Relaxed structures: In0.1875Al0.125Ga0.6875As/In0.1875Al0.5Ga0.3125As0.8125Sb0.1875 on GaAs(001)

Each layer is strained to the substrate's lattice, and an alloy is one quasirandom cell.

Bulk In0.1875Al0.5Ga0.3125As0.8125Sb0.1875, strained in its (001) plane (8 Al, 13 As, 5 Ga, 3 In and 3 Sb atoms), relaxed in r2SCAN+rVV10:
32
Lattice="7.9917 0 0 0 7.9917 0 0 0 11.9827" pbc="T T T"
In 4.013 0.024 0.701
Al 4.034 3.969 0.724
Al 7.961 0.123 0.823
Al 7.959 3.889 0.827
As 2.022 3.865 2.132
As 1.931 0.141 2.248
As 5.975 3.959 2.23
As 6.041 0.031 2.345
Ga 5.958 5.943 3.656
In 2.039 5.966 3.651
Al 1.977 2.041 3.762
Ga 5.995 2.046 3.762
As 3.993 2.11 5.135
As 7.973 2.041 5.242
As 4.096 5.871 5.202
Sb 7.899 5.977 5.337
In 4.086 0.02 6.638
Ga 4.028 3.956 6.73
Ga 7.883 0.121 6.769
Al 7.982 3.883 6.851
As 2.031 3.943 8.209
As 5.977 3.946 8.24
Sb 1.946 0.027 8.316
As 6.03 0.046 8.339
Al 2.076 5.849 9.726
Ga 5.958 5.963 9.653
Al 5.998 2.028 9.759
Al 1.985 2.119 9.846
As 4.024 2.113 11.16
As 4.029 5.883 11.17
As 7.952 2.025 11.255
Sb 7.983 5.982 11.285

A superlattice of the two layers (14 Al, 44 As, 24 Ga, 10 In and 4 Sb atoms), relaxed in r2SCAN:
96
Lattice="7.9917 0 0 0 7.9917 0 0 0 35.4129" pbc="T T T"
In 4.019 0.008 0.712
Ga 4.021 3.982 0.704
In 7.989 0.141 0.798
Ga 7.983 3.892 0.773
As 2.007 3.972 2.156
As 5.998 3.95 2.191
As 2.029 0.015 2.367
As 5.978 0.03 2.396
Ga 2.007 2.05 3.69
Ga 5.988 2.047 3.732
Ga 1.978 5.936 3.651
Ga 6.02 5.936 3.655
As 3.997 5.885 5.027
As 0.011 2.007 5.135
As 3.987 2.099 5.095
As 0.003 5.98 5.119
Ga 0.003 3.997 6.548
Ga 3.993 4.01 6.56
Al 0.003 7.986 6.566
In 3.991 7.969 6.57
As 1.995 3.992 7.965
As 5.996 3.999 7.961
As 1.898 7.985 8.1
As 6.087 7.988 8.093
Al 1.983 2.04 9.439
Ga 6.004 2.047 9.44
Ga 1.979 5.939 9.437
Ga 6.006 5.944 9.44
As 3.99 2.091 10.836
As 3.99 5.905 10.83
As 0 2.102 10.858
As 7.99 5.894 10.855
Ga 3.988 4.002 12.361
Ga 7.987 4.003 12.365
In 3.986 7.99 12.37
In 7.986 7.989 12.373
As 1.977 4.002 13.803
As 5.999 4.012 13.789
As 1.99 7.987 14.004
As 5.985 7.978 13.993
Ga 1.96 2.048 15.3
Ga 6.003 2.051 15.261
Ga 1.972 5.945 15.322
Ga 5.995 5.941 15.322
As 4.001 2.124 16.63
As 7.955 2.013 16.739
As 3.985 5.884 16.714
As 7.979 5.985 16.782
In 4.013 0.047 18.163
Al 7.957 0.02 18.195
Al 3.998 3.96 18.197
Al 7.974 3.981 18.179
As 1.98 3.875 19.563
As 5.997 3.972 19.616
As 1.902 0.127 19.657
As 6.065 0.013 19.757
Ga 6.028 2.049 21.146
Ga 5.958 5.935 21.07
In 2.041 5.971 21.079
Al 1.95 2.033 21.162
As 3.999 2.111 22.503
As 4.1 5.871 22.618
As 7.974 2.041 22.662
Sb 7.896 5.975 22.753
In 4.083 0.033 24.031
Ga 4.032 3.944 24.126
Ga 7.881 0.119 24.177
Al 7.986 3.883 24.261
As 2.036 3.938 25.611
As 5.98 3.943 25.641
Sb 1.946 0.027 25.718
As 6.026 0.049 25.736
Ga 5.965 5.966 27.046
Al 2.077 5.846 27.122
Al 6.006 2.025 27.155
Al 1.984 2.118 27.247
As 4.031 2.107 28.545
As 4.035 5.889 28.552
As 7.953 2.028 28.66
Sb 7.985 5.981 28.687
In 4.015 0.023 30.071
Al 4.049 3.971 30.071
Al 7.968 0.124 30.207
Al 7.952 3.889 30.218
As 2.05 3.865 31.471
As 1.942 0.145 31.626
As 5.953 3.96 31.615
As 6.04 0.034 31.72
In 2.073 5.951 32.997
Ga 5.938 5.953 33.036
Ga 5.977 2.041 33.147
Al 2.022 2.065 33.115
As 0.015 2.111 34.531
As 3.989 2.088 34.569
As 4.087 5.903 34.607
Sb 7.921 5.925 34.647
